Relaxed surfaces of SmWN3 (Pna21)

Miller indices refer to the conventional cell with roughly a = 5.6 Å, b = 5.4 Å, c = 8.0 Å. A slab's termination, or an adsorbate's site, needn't be the most stable one. Unless it was free, the lattice is the bulk crystal's, which may come from another functional.

A (100) slab (24 N, 8 Sm and 8 W atoms), relaxed in r2SCAN:
40
Lattice="5.5199 0 0 0 7.9849 0 0 0 26.3371" pbc="T T F"
N 4.448 4.193 7.983
N 4.464 7.896 7.975
Sm 5.353 2.066 8.662
N 2.341 6.048 8.79
N 2.981 2.046 9.009
W 2.991 4.157 9.042
W 3.009 7.938 9.035
Sm 0.066 6.049 9.157
N 1.033 0.349 10.048
N 0.994 3.729 10.05
N 3.792 4.344 10.667
N 3.825 7.723 10.657
Sm 2.716 2.085 11.478
N 0.361 6.015 11.648
W 0.136 0.209 11.677
W 0.185 4.141 11.703
N 5.039 2.016 11.832
Sm 2.809 6.075 12.101
N 1.559 0.344 12.899
N 1.567 3.706 12.892
N 4.319 4.336 13.439
N 4.327 7.698 13.445
Sm 0.049 2.082 14.236
N 2.279 6.008 14.506
W 2.945 0.148 14.634
N 3.12 2.023 14.689
W 2.896 4.202 14.66
Sm 5.476 6.077 14.859
N 1.032 0.352 15.67
N 1.065 3.73 15.68
N 3.793 4.341 16.29
N 3.754 7.721 16.287
Sm 2.826 2.057 17.181
W 0.231 0.164 17.295
W 0.249 3.946 17.302
N 0.221 6.038 17.328
N 5.101 2.055 17.547
Sm 2.594 6.059 17.675
N 1.688 0.201 18.354
N 1.704 3.903 18.362

A (010) slab (24 N, 8 Sm and 8 W atoms), relaxed in r2SCAN with the first 16 atoms held:
40
Lattice="5.6288 0 0 0 7.9849 0 0 0 26.9517" pbc="T T F"
N 5.554 1.981 11.661
W 0.159 3.785 12.039
Sm 2.555 5.926 12.039
Sm 3.074 1.933 12.153
W 5.47 7.777 12.153
N 0.075 5.973 12.53
N 1.675 0.311 13.25
N 1.597 3.641 13.26
N 4.49 0.311 13.702
N 4.412 3.641 13.692
N 2.89 5.973 14.421
Sm 0.259 1.933 14.799
W 2.655 7.777 14.799
W 2.974 3.785 14.913
Sm 5.369 5.926 14.913
N 2.739 1.981 15.29
N 0.914 0.049 8.219
N 4.583 3.897 8.388
N 2.867 5.988 8.999
Sm 0.109 2.061 9.32
Sm 5.423 6.056 9.291
W 2.364 7.845 9.279
W 3.098 3.964 9.399
N 2.686 1.988 9.481
N 1.039 4.282 10.424
N 4.226 7.729 10.743
N 1.389 7.57 10.781
N 3.874 4.173 11.056
N 1.06 4.173 15.896
N 4.203 7.57 16.17
N 1.411 7.729 16.208
N 3.853 4.282 16.528
N 5.5 1.988 17.471
Sm 2.924 2.061 17.631
W 0.284 3.964 17.553
Sm 2.608 6.056 17.661
W 5.178 7.845 17.673
N 0.053 5.988 17.953
N 1.769 3.897 18.563
N 3.729 0.049 18.732

A (001) slab (24 N, 8 Sm and 8 W atoms), relaxed in r2SCAN with the first 14 atoms held:
40
Lattice="5.5199 0 0 0 5.6288 0 0 0 29.8074" pbc="T T F"
N 3.924 1.597 13.43
N 4.356 4.412 13.43
W 2.703 0.159 13.574
W 0.057 2.974 13.574
N 1.154 1.139 14.092
N 1.606 3.954 14.092
Sm 2.703 2.555 15.715
Sm 0.057 5.369 15.715
N 3.194 0.075 15.763
N 5.085 2.89 15.763
N 1.164 1.217 17.422
N 1.596 4.031 17.422
W 5.463 2.655 17.567
W 2.817 5.47 17.567
N 3.086 0.116 7.735
N 5.194 2.93 7.735
Sm 2.876 2.489 7.992
Sm 5.404 5.303 7.992
N 1.129 1.127 9.499
N 1.631 3.941 9.499
W 0.025 2.643 9.6
W 2.735 5.457 9.6
N 3.857 1.761 9.995
N 4.423 4.576 9.995
N 0.414 2.727 11.736
N 2.346 5.542 11.736
Sm 5.468 0.266 11.765
Sm 2.812 3.081 11.765
N 3.91 1.69 18.045
N 4.37 4.505 18.045
N 0.419 2.793 19.7
N 2.341 5.608 19.7
Sm 5.455 0.202 19.779
Sm 2.824 3.017 19.779
W 2.663 0.143 21.5
N 4.089 1.442 21.454
W 0.097 2.957 21.5
N 4.191 4.257 21.454
N 1.28 1.32 21.939
N 1.48 4.135 21.939

A (112) slab (48 N, 16 Sm and 16 W atoms), relaxed in r2SCAN with the first 32 atoms held:
80
Lattice="7.8837 0 0 -0.1541 11.22 0 0 0 26.3125" pbc="T T F"
N 7.784 4.105 11.313
W 1.782 4.112 11.511
Sm 3.64 1.402 11.62
Sm 7.661 1.459 11.562
W 5.644 4.055 11.568
N 7.676 9.311 11.722
W 5.794 9.509 11.727
W 1.932 9.566 11.669
N 3.716 10.229 11.734
Sm 0.071 6.814 11.821
Sm 3.933 6.757 11.878
N 3.86 4.129 12.231
N 1.607 2.503 12.935
N 6.048 5.818 12.898
N 2.104 8.143 12.905
N 6.232 0.134 12.973
N 1.498 5.382 13.34
N 6.185 2.971 13.404
N 5.409 8.618 13.366
N 1.528 10.918 13.414
N 3.919 1.336 14.117
W 5.8 1.343 14.315
W 1.779 1.286 14.373
Sm 3.642 9.91 14.367
Sm 7.505 9.853 14.425
N 3.811 6.542 14.527
W 1.929 6.74 14.532
W 5.951 6.797 14.474
N 7.735 7.461 14.539
Sm 4.09 4.045 14.625
Sm 0.068 3.988 14.683
N -0.005 1.36 15.036
N 5.741 3.013 7.876
N 1.671 5.127 7.927
N 5.774 8.664 7.905
N 1.62 10.719 7.932
N 3.795 6.757 8.535
Sm 3.816 4.137 8.634
N 3.849 1.108 8.81
W 1.78 0.972 8.938
W 5.723 1.507 8.948
N 7.852 1.661 8.897
Sm 7.64 4.086 8.858
W 1.88 6.605 8.93
W 5.694 7.191 8.897
Sm 3.862 9.828 9.026
N 7.707 6.932 9.076
Sm -0.125 9.563 9.072
N 5.926 10.847 9.891
N 5.534 5.118 10.005
N 2.002 8.621 10.009
N 2.235 3.052 10.054
N 5.386 8.053 10.53
N 1.629 0.207 10.607
N 5.574 2.389 10.6
N 2.087 5.846 10.626
N 2.102 8.601 15.524
N 5.53 10.874 15.531
N 2.152 3.064 15.586
N 6.126 5.246 15.584
N 2.249 0.229 16.118
N 5.534 2.544 16.111
N 1.552 5.859 16.127
N 5.592 7.982 16.171
N 7.743 9.725 17.029
W 1.892 9.479 17.115
Sm 7.679 7.159 17.176
W 5.707 10.003 17.169
Sm 0.109 1.224 17.324
Sm 3.989 1.219 17.319
W 2.021 3.796 17.274
N 3.836 4.446 17.324
W 5.959 4.385 17.256
Sm 3.805 6.945 17.258
N 7.817 3.848 17.35
N 3.817 9.788 17.529
N 6.06 0.24 18.235
N 5.911 5.906 18.23
N 1.788 8.027 18.198
N 2.084 2.329 18.296
